Relaxed structures from a DFT study of Sn on W's site at the 1/2⟨111⟩ 71° mixed dislocation in W (Im-3m)

They can include metastable forms and reference structures, such as a clean host or a free molecule. Learned potentials proposed many of the starting structures, and made any amorphous part.

The defect in the dipole's cell (SnW608), relaxed in PBEsol with the first 411 atoms held:
609
Lattice="37.532 0 -0.4553 1.2473 31.2353 0.4388 0 0 8.1959" pbc="T T T"
W 36.922 8.81 -0.157
W 25.342 1.913 -0.13
W 33.29 2.059 -0.055
W 29.279 4.149 -0.1
W 21.42 4.219 -0.142
W 37.208 4.397 -0.07
W 25.363 6.362 -0.116
W 33.159 6.452 -0.11
W 17.566 6.561 -0.118
W 29.231 8.595 -0.12
W 21.526 8.669 -0.101
W 17.797 11.057 -0.054
W 37.399 0.061 0.01
W 13.908 8.953 -0.039
W 6.756 9.249 0.12
W 10.371 11.446 0.058
W 6.653 13.708 0.131
W 2.994 11.273 0.212
W 22.564 31.059 0.244
W 3.523 6.744 0.343
W 30.574 30.956 0.372
W 3.838 2.419 0.469
W 34.691 28.949 0.456
W 7.911 0.322 0.568
W 7.907 4.784 0.565
W 15.943 0.062 0.672
W 20.04 2.066 0.737
W 11.978 2.424 0.666
W 35.546 11.012 0.735
W 27.98 1.911 0.811
W 24.043 4.155 0.781
W 31.907 4.207 0.823
W 16.131 4.413 0.751
W 27.957 6.356 0.797
W 20.171 6.474 0.792
W 35.771 6.537 0.798
W 12.288 6.76 0.789
W 24.091 8.611 0.802
W 31.803 8.641 0.783
W 16.423 8.842 0.838
W 20.313 10.959 0.836
W 35.968 2.169 0.872
W 12.826 11.303 0.92
W 16.62 13.393 0.892
W 16.709 17.959 0.935
W 9.076 9.259 1.008
W 9.16 13.718 0.997
W 12.926 15.843 0.955
W 9.161 18.182 1.005
W 5.337 20.39 1.029
W 12.977 20.359 0.983
W 1.452 22.523 1.033
W 16.852 22.491 0.982
W 9.16 22.655 1.008
W 13.052 24.835 1.013
W 5.264 24.85 1.003
W 1.271 26.945 0.972
W 17.036 26.93 1.043
W 9.16 27.111 1.008
W 5.193 29.272 0.968
W 13.122 29.267 1.047
W 5.451 11.428 1.072
W 1.678 13.475 1.123
W 5.385 15.907 1.051
W 1.591 18.018 1.079
W 21.138 28.942 1.104
W 1.912 8.925 1.174
W 25.244 30.956 1.188
W 2.36 4.516 1.311
W 6.277 6.861 1.318
W 33.258 31.059 1.315
W 2.561 0.18 1.399
W 6.558 2.53 1.437
W 37.383 29.07 1.386
W 10.575 0.283 1.526
W 14.682 2.297 1.61
W 10.719 4.663 1.593
W 22.698 1.971 1.667
W 30.627 1.967 1.747
W 26.66 4.128 1.707
W 18.784 4.309 1.671
W 34.549 4.293 1.742
W 22.768 6.404 1.702
W 30.556 6.389 1.712
W 14.949 6.658 1.708
W 26.66 8.584 1.707
W 18.968 8.748 1.732
W 34.368 8.715 1.682
W 11.452 9.096 1.848
W 15.3 11.17 1.795
W 15.421 15.735 1.838
W 7.911 11.514 1.931
W 11.654 13.638 1.864
W 7.902 15.95 1.929
W 11.69 18.141 1.892
W 15.507 20.279 1.878
W 7.886 20.421 1.924
W 4.017 22.598 1.932
W 11.729 22.629 1.912
W 15.649 24.765 1.923
W 7.863 24.883 1.917
W 3.912 27.032 1.891
W 11.777 27.084 1.933
W 7.839 29.327 1.903
W 4.376 9.074 2.019
W 4.16 13.613 1.998
W 4.102 18.114 1.963
W 15.78 29.173 1.978
W 19.877 31.177 2.043
W 0.517 11.131 2.072
W 27.909 30.916 2.146
W 0.861 6.637 2.158
W 35.952 31.177 2.249
W 5.245 0.282 2.342
W 1.129 2.289 2.257
W 5.096 4.655 2.27
W 9.261 2.533 2.429
W 13.256 0.18 2.469
W 17.369 2.176 2.541
W 9.531 6.867 2.54
W 25.342 1.913 2.602
W 29.279 4.149 2.632
W 21.42 4.219 2.59
W 13.451 4.529 2.555
W 25.363 6.362 2.616
W 33.159 6.452 2.622
W 17.566 6.561 2.614
W 29.231 8.595 2.612
W 21.526 8.669 2.631
W 36.922 8.81 2.575
W 37.399 0.061 2.742
W 33.29 2.059 2.677
W 37.208 4.397 2.662
W 13.908 8.953 2.693
W 17.797 11.057 2.678
W 14.137 13.515 2.74
W 10.371 11.446 2.79
W 10.42 15.925 2.807
W 14.206 18.062 2.78
W 6.628 18.173 2.849
W 10.435 20.409 2.82
W 6.588 22.644 2.835
W 14.294 22.57 2.815
W 2.66 24.786 2.824
W 10.456 24.877 2.831
W 6.541 27.09 2.815
W 2.529 29.18 2.769
W 10.478 29.326 2.844
W 6.756 9.249 2.852
W 2.994 11.273 2.944
W 6.653 13.708 2.863
W 2.88 15.809 2.904
W 2.798 20.323 2.869
W 14.401 27.02 2.856
W 18.451 29.062 2.905
W 22.564 31.059 2.976
W 3.523 6.744 3.075
W 30.574 30.956 3.104
W 3.838 2.419 3.201
W 34.69 28.949 3.188
W 7.911 0.322 3.3
W 7.907 4.784 3.297
W 15.943 0.062 3.404
W 11.978 2.424 3.398
W 27.98 1.911 3.543
W 20.04 2.066 3.469
W 24.043 4.155 3.513
W 16.131 4.413 3.483
W 27.957 6.356 3.529
W 20.171 6.474 3.524
W 35.771 6.537 3.53
W 12.288 6.76 3.521
W 24.091 8.611 3.534
W 31.803 8.641 3.515
W 35.546 11.012 3.467
W 35.968 2.169 3.604
W 31.907 4.207 3.555
W 16.423 8.842 3.57
W 20.313 10.959 3.568
W 16.62 13.393 3.624
W 9.076 9.259 3.741
W 12.826 11.303 3.652
W 9.16 13.718 3.729
W 12.926 15.843 3.687
W 16.709 17.959 3.667
W 9.161 18.182 3.737
W 12.977 20.359 3.715
W 16.852 22.491 3.714
W 9.16 22.655 3.74
W 13.052 24.835 3.745
W 5.264 24.85 3.735
W 1.271 26.945 3.704
W 9.16 27.111 3.74
W 5.193 29.272 3.7
W 5.451 11.428 3.804
W 5.385 15.907 3.783
W 1.591 18.018 3.811
W 5.337 20.39 3.761
W 1.452 22.523 3.765
W 17.036 26.93 3.775
W 21.138 28.942 3.835
W 13.122 29.267 3.779
W 1.912 8.925 3.906
W 1.678 13.475 3.855
W 25.244 30.956 3.92
W 2.36 4.516 4.043
W 6.277 6.861 4.05
W 33.258 31.059 4.047
W 2.561 0.18 4.131
W 37.383 29.07 4.118
W 6.558 2.53 4.169
W 10.576 0.283 4.258
W 14.682 2.297 4.342
W 10.719 4.663 4.325
W 22.698 1.971 4.399
W 26.66 4.128 4.439
W 18.784 4.309 4.403
W 22.768 6.404 4.434
W 30.556 6.389 4.444
W 14.949 6.658 4.44
W 26.66 8.584 4.439
W 34.368 8.715 4.414
W 30.627 1.967 4.479
W 34.549 4.293 4.474
W 18.968 8.748 4.464
W 15.3 11.17 4.526
W 11.452 9.096 4.58
W 11.655 13.638 4.596
W 15.421 15.735 4.57
W 11.69 18.141 4.624
W 15.507 20.279 4.61
W 11.729 22.629 4.644
W 7.863 24.883 4.649
W 3.912 27.032 4.623
W 7.839 29.327 4.635
W 7.911 11.514 4.663
W 4.16 13.613 4.73
W 7.902 15.95 4.661
W 4.102 18.114 4.695
W 7.886 20.421 4.656
W 4.017 22.598 4.664
W 15.649 24.765 4.655
W 11.777 27.084 4.665
W 15.78 29.173 4.71
W 4.376 9.074 4.751
W 0.517 11.131 4.804
W 19.877 31.177 4.775
W 0.861 6.637 4.89
W 27.908 30.916 4.878
W 1.129 2.289 4.989
W 5.096 4.655 5.002
W 35.952 31.177 4.981
W 5.245 0.282 5.074
W 13.256 0.18 5.201
W 9.261 2.533 5.161
W 25.342 1.913 5.334
W 17.369 2.176 5.273
W 21.42 4.219 5.322
W 13.451 4.529 5.287
W 25.363 6.362 5.348
W 17.566 6.561 5.346
W 9.53 6.866 5.272
W 29.231 8.595 5.344
W 36.922 8.81 5.307
W 33.29 2.059 5.409
W 29.279 4.149 5.364
W 37.207 4.397 5.394
W 33.159 6.452 5.354
W 21.526 8.669 5.363
W 13.908 8.953 5.425
W 17.797 11.057 5.41
W 37.399 0.061 5.474
W 10.371 11.446 5.522
W 14.137 13.515 5.472
W 10.42 15.925 5.539
W 14.206 18.062 5.511
W 14.294 22.57 5.547
W 6.541 27.09 5.547
W 2.529 29.18 5.501
W 6.756 9.249 5.584
W 6.653 13.708 5.595
W 2.88 15.809 5.636
W 6.628 18.173 5.581
W 2.798 20.323 5.601
W 10.435 20.409 5.552
W 6.588 22.644 5.567
W 2.66 24.786 5.556
W 10.456 24.877 5.563
W 14.401 27.02 5.588
W 18.451 29.062 5.637
W 10.478 29.326 5.576
W 2.994 11.273 5.676
W 22.564 31.059 5.708
W 3.523 6.744 5.807
W 30.574 30.956 5.836
W 3.838 2.419 5.933
W 34.69 28.949 5.92
W 7.911 0.322 6.032
W 7.907 4.784 6.029
W 15.943 0.062 6.136
W 11.978 2.424 6.13
W 20.04 2.066 6.201
W 24.043 4.155 6.245
W 16.131 4.413 6.215
W 31.803 8.641 6.246
W 35.546 11.012 6.199
W 27.98 1.911 6.275
W 35.968 2.169 6.336
W 31.907 4.207 6.287
W 27.957 6.356 6.261
W 20.171 6.474 6.256
W 35.771 6.537 6.262
W 12.288 6.76 6.253
W 24.091 8.611 6.266
W 16.423 8.842 6.302
W 20.313 10.959 6.3
W 12.826 11.303 6.384
W 16.62 13.393 6.356
W 12.926 15.843 6.419
W 16.709 17.959 6.399
W 12.977 20.359 6.447
W 16.852 22.491 6.446
W 1.271 26.945 6.436
W 5.193 29.272 6.432
W 9.076 9.26 6.472
W 5.451 11.428 6.536
W 9.16 13.718 6.46
W 5.385 15.907 6.515
W 1.591 18.018 6.543
W 9.161 18.182 6.469
W 5.337 20.39 6.493
W 1.452 22.523 6.497
W 9.16 22.655 6.472
W 13.052 24.835 6.477
W 5.264 24.85 6.467
W 17.036 26.93 6.507
W 9.16 27.111 6.472
W 13.122 29.267 6.511
W 1.912 8.925 6.638
W 1.678 13.475 6.587
W 21.138 28.942 6.567
W 25.244 30.956 6.652
W 2.36 4.516 6.775
W 6.277 6.861 6.782
W 33.258 31.059 6.779
W 2.561 0.18 6.863
W 6.558 2.53 6.901
W 37.383 29.07 6.85
W 10.575 0.283 6.99
W 22.698 1.971 7.132
W 14.682 2.297 7.074
W 18.784 4.309 7.135
W 10.719 4.663 7.057
W 34.368 8.715 7.146
W 30.627 1.967 7.211
W 26.66 4.128 7.171
W 34.549 4.293 7.206
W 22.768 6.404 7.166
W 30.556 6.389 7.176
W 14.949 6.658 7.172
W 26.66 8.584 7.171
W 18.968 8.748 7.196
W 11.452 9.096 7.312
W 15.3 11.17 7.259
W 11.654 13.638 7.328
W 15.421 15.735 7.302
W 15.507 20.279 7.342
W 7.911 11.514 7.395
W 7.902 15.95 7.393
W 4.102 18.114 7.427
W 11.69 18.141 7.356
W 7.886 20.421 7.388
W 4.017 22.598 7.396
W 11.729 22.629 7.376
W 15.649 24.765 7.387
W 7.863 24.883 7.381
W 3.912 27.032 7.355
W 11.777 27.084 7.397
W 15.78 29.173 7.442
W 7.839 29.327 7.367
W 4.376 9.074 7.483
W 0.517 11.131 7.536
W 4.16 13.613 7.462
W 19.877 31.177 7.507
W 0.861 6.637 7.622
W 27.909 30.916 7.61
W 1.129 2.289 7.721
W 5.096 4.655 7.734
W 35.952 31.177 7.713
W 5.245 0.282 7.806
W 13.256 0.18 7.933
W 9.261 2.532 7.893
W 17.369 2.176 8.005
W 13.451 4.529 8.019
W 9.531 6.866 8.004
W 14.137 13.515 8.204
W 14.206 18.062 8.244
W 2.529 29.18 8.234
W 10.42 15.925 8.271
W 6.628 18.173 8.313
W 2.798 20.323 8.333
W 10.435 20.409 8.284
W 6.588 22.644 8.299
W 14.294 22.57 8.279
W 2.66 24.786 8.288
W 10.456 24.877 8.295
W 14.401 27.02 8.32
W 6.541 27.09 8.279
W 10.478 29.326 8.308
W 2.88 15.809 8.368
W 18.451 29.062 8.369
W 33.023 10.914 -0.154
W 36.726 13.341 -0.214
W 25.385 10.829 -0.106
W 29.193 13.063 -0.136
W 21.613 13.176 -0.065
W 26.28 24.377 0.166
W 22.367 26.711 0.158
W 26.559 28.707 0.285
W 30.726 26.587 0.446
W 35.305 20.107 0.646
W 34.962 24.603 0.557
W 31.719 13.123 0.749
W 35.434 15.553 0.69
W 31.67 17.621 0.719
W 31.453 22.167 0.698
W 27.934 10.817 0.79
W 24.129 13.097 0.824
W 27.919 15.275 0.785
W 24.156 17.595 0.847
Sn 27.91 19.725 0.783
W 20.398 15.503 0.875
W 20.519 20.069 0.915
W 24.361 22.146 0.862
W 20.869 24.582 1.004
W 25.099 26.58 1.119
W 29.262 28.709 1.278
W 29.55 24.382 1.402
W 33.462 26.724 1.404
W 37.809 20.227 1.524
W 33.912 22.313 1.544
W 37.582 24.702 1.461
W 34.23 13.22 1.635
W 37.921 15.684 1.57
W 34.146 17.763 1.593
W 30.483 10.847 1.685
W 22.842 10.878 1.73
W 26.658 13.054 1.71
W 30.439 15.323 1.667
W 26.638 17.471 1.738
W 30.433 19.812 1.669
W 26.728 22.036 1.725
W 19.111 13.279 1.779
W 22.892 15.393 1.758
W 19.199 17.846 1.82
W 22.989 19.937 1.795
W 19.396 22.397 1.874
W 23.527 24.481 1.921
W 19.688 26.827 1.962
W 23.84 28.817 2.047
W 27.914 26.456 2.149
W 31.983 28.822 2.245
W 36.146 26.842 2.33
W 36.434 22.429 2.418
W 32.299 24.497 2.373
W 36.727 13.341 2.518
W 32.942 15.428 2.542
W 36.631 17.896 2.473
W 32.843 19.968 2.511
W 25.384 10.827 2.626
W 33.022 10.915 2.577
W 29.193 13.063 2.597
W 25.396 15.304 2.642
W 29.165 17.54 2.578
W 25.463 19.795 2.641
W 29.065 21.975 2.589
W 21.612 13.175 2.666
W 17.91 15.619 2.722
W 21.682 17.724 2.704
W 18.023 20.183 2.767
W 21.91 22.287 2.751
W 18.253 24.679 2.831
W 26.272 24.392 2.91
W 22.367 26.712 2.89
W 26.559 28.708 3.017
W 30.726 26.587 3.177
W 34.961 24.603 3.29
W 35.433 15.554 3.422
W 35.314 20.108 3.38
W 31.447 22.175 3.434
W 27.934 10.818 3.522
W 31.719 13.122 3.482
W 27.92 15.278 3.521
W 31.667 17.62 3.455
W 24.127 13.092 3.557
W 20.399 15.503 3.607
W 24.161 17.6 3.583
W 27.911 19.722 3.563
W 20.518 20.07 3.648
W 24.364 22.147 3.597
W 20.87 24.582 3.736
W 25.095 26.587 3.856
W 29.261 28.709 4.009
W 29.554 24.373 4.124
W 33.463 26.724 4.135
W 37.582 24.702 4.193
W 37.921 15.684 4.302
W 34.145 17.765 4.324
W 37.807 20.226 4.257
W 33.91 22.313 4.274
W 30.483 10.846 4.416
W 26.657 13.055 4.44
W 34.232 13.22 4.366
W 30.434 15.334 4.391
W 30.382 19.814 4.379
W 26.745 21.995 4.437
W 22.842 10.879 4.462
W 19.111 13.279 4.51
W 22.894 15.393 4.488
W 26.656 17.51 4.451
W 22.998 19.937 4.518
W 19.198 17.844 4.551
W 19.394 22.398 4.605
W 23.53 24.484 4.652
W 19.688 26.827 4.694
W 23.84 28.816 4.78
W 27.912 26.452 4.881
W 31.983 28.822 4.978
W 32.299 24.499 5.107
W 36.145 26.842 5.062
W 36.63 17.895 5.207
W 32.823 19.966 5.242
W 36.434 22.43 5.151
W 33.022 10.915 5.309
W 29.194 13.063 5.33
W 36.726 13.341 5.251
W 32.94 15.427 5.276
W 29.172 17.519 5.312
W 29.065 22.004 5.326
W 25.385 10.827 5.359
W 21.612 13.176 5.399
W 25.402 15.317 5.375
W 21.681 17.726 5.436
W 25.438 19.797 5.383
W 17.91 15.619 5.455
W 18.023 20.182 5.499
W 21.911 22.286 5.482
W 26.277 24.367 5.641
W 18.253 24.679 5.563
W 22.365 26.712 5.623
W 26.56 28.707 5.749
W 30.73 26.594 5.905
W 34.96 24.603 6.021
W 35.306 20.108 6.11
W 31.721 13.119 6.212
W 27.917 15.278 6.245
W 35.433 15.553 6.153
W 31.666 17.625 6.179
W 27.909 19.721 6.199
W 31.45 22.169 6.159
W 27.934 10.818 6.254
W 24.129 13.096 6.286
W 20.399 15.504 6.338
W 24.16 17.594 6.307
W 24.368 22.154 6.323
W 20.51 20.07 6.377
W 20.869 24.582 6.467
W 25.099 26.58 6.584
W 29.262 28.71 6.742
W 29.559 24.398 6.855
W 37.582 24.702 6.925
W 33.462 26.725 6.868
W 37.921 15.684 7.034
W 37.807 20.226 6.989
W 33.911 22.314 7.006
W 30.484 10.846 7.149
W 34.231 13.219 7.099
W 30.44 15.321 7.124
W 34.144 17.763 7.056
W 30.357 19.812 7.12
W 22.843 10.88 7.195
W 26.658 13.054 7.173
W 19.111 13.279 7.243
W 22.893 15.394 7.222
W 26.662 17.53 7.185
W 22.977 19.938 7.248
W 26.746 21.964 7.174
W 19.197 17.845 7.284
W 19.394 22.398 7.338
W 23.529 24.482 7.387
W 19.687 26.827 7.426
W 23.841 28.817 7.512
W 27.91 26.456 7.612
W 31.983 28.822 7.711
W 32.302 24.496 7.838
W 36.146 26.842 7.794
W 36.628 17.896 7.938
W 36.432 22.429 7.882
W 32.942 15.427 8.006
W 29.189 17.479 8.026
W 32.832 19.966 7.965
W 29.082 22.045 8.038
W 25.397 15.306 8.099
W 25.387 19.794 8.092
W 17.91 15.619 8.186
W 21.68 17.723 8.167
W 18.02 20.183 8.232
W 21.909 22.286 8.213
W 18.253 24.679 8.295
